Relaxed crystal structures

CuCrP2Se6 (C2), relaxed in r2SCAN+rVV10:
{"group": "C2", "cell": {"a": 6.205, "b": 10.751, "c": 6.946, "beta": 106.89}, "sites": [["Cu", "2a", 0, 0, 0], ["Cr", "2a", 0, 0.6597, 0], ["P", "4c", 0.0536, 0.3269, 0.1654], ["Se", "4c", 0.2347, 0.8205, 0.2441], ["Se", "4c", 0.2422, 0.502, 0.246], ["Se", "4c", 0.2383, 0.658, 0.7549]]}

KCrP (P4/nmm), relaxed in r2SCAN+rVV10:
{"group": "P4/nmm", "origin": 2, "cell": {"a": 4.015, "c": 10.541}, "sites": [["Cr", "2a", 0.75, 0.25, 0], ["P", "2c", 0.25, 0.25, 0.1144], ["K", "2c", 0.25, 0.25, 0.7138]]}

NaCrP (P4/nmm), relaxed in r2SCAN+rVV10:
{"group": "P4/nmm", "origin": 2, "cell": {"a": 3.878, "c": 7.015}, "sites": [["Cr", "2a", 0.75, 0.25, 0], ["P", "2c", 0.25, 0.25, 0.2083], ["Na", "2c", 0.25, 0.25, 0.638]]}

KCrP (P4/nmm), no spin, relaxed in r2SCAN+rVV10:
{"group": "P4/nmm", "origin": 2, "cell": {"a": 3.58, "c": 11.453}, "sites": [["Cr", "2a", 0.75, 0.25, 0], ["P", "2c", 0.25, 0.25, 0.1315], ["K", "2c", 0.25, 0.25, 0.7063]]}

BaCrP (P4/nmm), relaxed in r2SCAN+rVV10:
{"group": "P4/nmm", "origin": 2, "cell": {"a": 4.051, "c": 10.205}, "sites": [["Cr", "2a", 0.75, 0.25, 0], ["P", "2c", 0.25, 0.25, 0.1366], ["Ba", "2c", 0.25, 0.25, 0.7157]]}

Ba3Cr4P4 (I4/mmm), relaxed in r2SCAN+rVV10:
{"group": "I4/mmm", "cell": {"a": 4.039, "c": 32.812}, "sites": [["Ba", "2a", 0, 0, 0], ["Ba", "4e", 0, 0, 0.3162], ["Cr", "8g", 0, 0.5, 0.0956], ["P", "4e", 0, 0, 0.4444], ["P", "4e", 0, 0, 0.1371]]}

KSr2Cr4P4 (I4mm), relaxed in r2SCAN+rVV10:
{"group": "I4mm", "cell": {"a": 3.954, "c": 31.686}, "sites": [["Sr", "2a", 0, 0, 0], ["Sr", "2a", 0, 0, 0.6807], ["K", "2a", 0, 0, 0.3096], ["Cr", "4b", 0, 0.5, 0.0942], ["Cr", "4b", 0, 0.5, 0.9054], ["P", "2a", 0, 0, 0.5511], ["P", "2a", 0, 0, 0.4469], ["P", "2a", 0, 0, 0.1392], ["P", "2a", 0, 0, 0.8631]]}

NaBa2Cr4P4 (I4mm), relaxed in r2SCAN+rVV10:
{"group": "I4mm", "cell": {"a": 4.045, "c": 27.853}, "sites": [["Ba", "2a", 0, 0, 0], ["Ba", "2a", 0, 0, 0.7138], ["Na", "2a", 0, 0, 0.3054], ["Cr", "4b", 0, 0.5, 0.1121], ["Cr", "4b", 0, 0.5, 0.8869], ["P", "2a", 0, 0, 0.5651], ["P", "2a", 0, 0, 0.4336], ["P", "2a", 0, 0, 0.1619], ["P", "2a", 0, 0, 0.8356]]}

KBa2Cr4P4 (I4mm), relaxed in r2SCAN+rVV10:
{"group": "I4mm", "cell": {"a": 4.024, "c": 33.145}, "sites": [["Ba", "2a", 0, 0, 0], ["Ba", "2a", 0, 0, 0.6821], ["K", "2a", 0, 0, 0.3147], ["Cr", "4b", 0, 0.5, 0.0948], ["Cr", "4b", 0, 0.5, 0.9048], ["P", "2a", 0, 0, 0.5542], ["P", "2a", 0, 0, 0.4432], ["P", "2a", 0, 0, 0.1363], ["P", "2a", 0, 0, 0.8664]]}

Sr3Cr4P4 (I4/mmm), relaxed in r2SCAN+rVV10:
{"group": "I4/mmm", "cell": {"a": 3.955, "c": 30.517}, "sites": [["Sr", "2a", 0, 0, 0], ["Sr", "4e", 0, 0, 0.3116], ["Cr", "8g", 0, 0.5, 0.0978], ["P", "4e", 0, 0, 0.4465], ["P", "4e", 0, 0, 0.144]]}

KSr5Cr8P8 (Amm2), relaxed in r2SCAN+rVV10:
{"group": "Amm2", "cell": {"a": 5.595, "b": 5.594, "c": 30.896}, "sites": [["Sr", "2a", 0, 0, 0], ["Sr", "2b", 0.5, 0, 0.5001], ["Sr", "2b", 0.5, 0, 0.1854], ["Sr", "2a", 0, 0, 0.6852], ["Sr", "2b", 0.5, 0, 0.8152], ["K", "2a", 0, 0, 0.3049], ["Cr", "8f", 0.2499, 0.249, 0.0966], ["Cr", "8f", 0.2478, 0.2522, 0.9033], ["P", "2b", 0.5, 0, 0.0523], ["P", "2b", 0.5, 0, 0.9457], ["P", "2a", 0, 0, 0.5529], ["P", "2a", 0, 0, 0.4473], ["P", "2a", 0, 0, 0.143], ["P", "2b", 0.5, 0, 0.6422], ["P", "2a", 0, 0, 0.8584], ["P", "2b", 0.5, 0, 0.3584]]}

RbSr5Cr8P8 (Amm2), relaxed in r2SCAN+rVV10:
{"group": "Amm2", "cell": {"a": 5.6, "b": 5.598, "c": 31.316}, "sites": [["Sr", "2a", 0, 0, 0], ["Sr", "2b", 0.5, 0, 0.5002], ["Sr", "2b", 0.5, 0, 0.1827], ["Sr", "2a", 0, 0, 0.6825], ["Sr", "2b", 0.5, 0, 0.8182], ["Rb", "2a", 0, 0, 0.301], ["Cr", "8f", 0.2496, 0.2485, 0.0953], ["Cr", "8f", 0.2471, 0.253, 0.9048], ["P", "2b", 0.5, 0, 0.0515], ["P", "2b", 0.5, 0, 0.9462], ["P", "2a", 0, 0, 0.5522], ["P", "2a", 0, 0, 0.4483], ["P", "2a", 0, 0, 0.1414], ["P", "2b", 0.5, 0, 0.64], ["P", "2a", 0, 0, 0.8606], ["P", "2b", 0.5, 0, 0.3606]]}

RbSr5Cr8P8 (P4/mmm), relaxed in r2SCAN+rVV10:
{"group": "P4/mmm", "cell": {"a": 3.96, "c": 31.648}, "sites": [["Sr", "1a", 0, 0, 0], ["Sr", "2h", 0.5, 0.5, 0.1882], ["Sr", "2g", 0, 0, 0.3692], ["Rb", "1d", 0.5, 0.5, 0.5], ["Cr", "4i", 0, 0.5, 0.0941], ["Cr", "4i", 0, 0.5, 0.2825], ["P", "2h", 0.5, 0.5, 0.0521], ["P", "2g", 0, 0, 0.136], ["P", "2g", 0, 0, 0.2396], ["P", "2h", 0.5, 0.5, 0.3274]]}

RbSr5Cr8P8 (Cm), relaxed in r2SCAN+rVV10:
{"group": "Cm", "cell": {"a": 31.396, "b": 3.962, "c": 7.93, "beta": 97.26}, "sites": [["Sr", "2a", 0, 0, 0], ["Sr", "2a", 0, 0, 0.5031], ["Sr", "2a", 0.6832, 0, 0.337], ["Sr", "2a", 0.6832, 0, 0.8492], ["Sr", "2a", 0.3162, 0, 0.1596], ["Rb", "2a", 0.3018, 0, 0.6525], ["Cr", "2a", 0.5949, 0, 0.049], ["Cr", "2a", 0.5964, 0, 0.5496], ["Cr", "2a", 0.0956, 0, 0.3015], ["Cr", "2a", 0.0958, 0, 0.7972], ["Cr", "2a", 0.4042, 0, 0.9556], ["Cr", "2a", 0.4043, 0, 0.4519], ["Cr", "2a", 0.9057, 0, 0.2044], ["Cr", "2a", 0.9028, 0, 0.7029], ["P", "2a", 0.552, 0, 0.2787], ["P", "2a", 0.5521, 0, 0.7763], ["P", "2a", 0.448, 0, 0.2256], ["P", "2a", 0.4459, 0, 0.7245], ["P", "2a", 0.14, 0, 0.0717], ["P", "2a", 0.1427, 0, 0.5727], ["P", "2a", 0.86, 0, 0.9368], ["P", "2a", 0.86, 0, 0.4263]]}

KSr2Cr4P4 (P4/nmm), relaxed in r2SCAN+rVV10:
{"group": "P4/nmm", "origin": 2, "cell": {"a": 3.945, "c": 31.803}, "sites": [["Sr", "2c", 0.25, 0.25, 0.0593], ["Sr", "2c", 0.25, 0.25, 0.7593], ["K", "2c", 0.25, 0.25, 0.4302], ["Cr", "4f", 0.75, 0.25, 0.1466], ["Cr", "4f", 0.75, 0.25, 0.3352], ["P", "2c", 0.25, 0.25, 0.8979], ["P", "2c", 0.25, 0.25, 0.1896], ["P", "2c", 0.25, 0.25, 0.2934], ["P", "2c", 0.25, 0.25, 0.6219]]}

KSr2Cr4P4 (P4mm), relaxed in r2SCAN+rVV10:
{"group": "P4mm", "cell": {"a": 3.956, "c": 31.697}, "sites": [["Sr", "1a", 0, 0, 0], ["Sr", "1b", 0.5, 0.5, 0.1881], ["Sr", "1b", 0.5, 0.5, 0.8119], ["Sr", "1a", 0, 0, 0.369], ["K", "1b", 0.5, 0.5, 0.4908], ["K", "1a", 0, 0, 0.6223], ["Cr", "2c", 0.5, 0, 0.094], ["Cr", "2c", 0.5, 0, 0.2823], ["Cr", "2c", 0.5, 0, 0.9059], ["Cr", "2c", 0.5, 0, 0.7176], ["P", "1b", 0.5, 0.5, 0.052], ["P", "1a", 0, 0, 0.1359], ["P", "1a", 0, 0, 0.2395], ["P", "1b", 0.5, 0.5, 0.3274], ["P", "1b", 0.5, 0.5, 0.948], ["P", "1a", 0, 0, 0.8636], ["P", "1a", 0, 0, 0.7594], ["P", "1b", 0.5, 0.5, 0.6751]]}

KSr2Cr4P4 (C2/m), relaxed in r2SCAN+rVV10:
{"group": "C2/m", "cell": {"a": 31.504, "b": 3.944, "c": 7.916, "beta": 98.78}, "sites": [["Sr", "2a", 0, 0, 0], ["Sr", "2c", 0, 0, 0.5], ["Sr", "4i", 0.6836, 0, 0.3653], ["K", "4i", 0.6931, 0, 0.8623], ["Cr", "4i", 0.5963, 0, 0.0597], ["Cr", "4i", 0.5954, 0, 0.5568], ["Cr", "4i", 0.0951, 0, 0.3064], ["Cr", "4i", 0.097, 0, 0.8101], ["P", "4i", 0.5521, 0, 0.2808], ["P", "4i", 0.5535, 0, 0.7834], ["P", "4i", 0.1417, 0, 0.0891], ["P", "4i", 0.1401, 0, 0.5822]]}
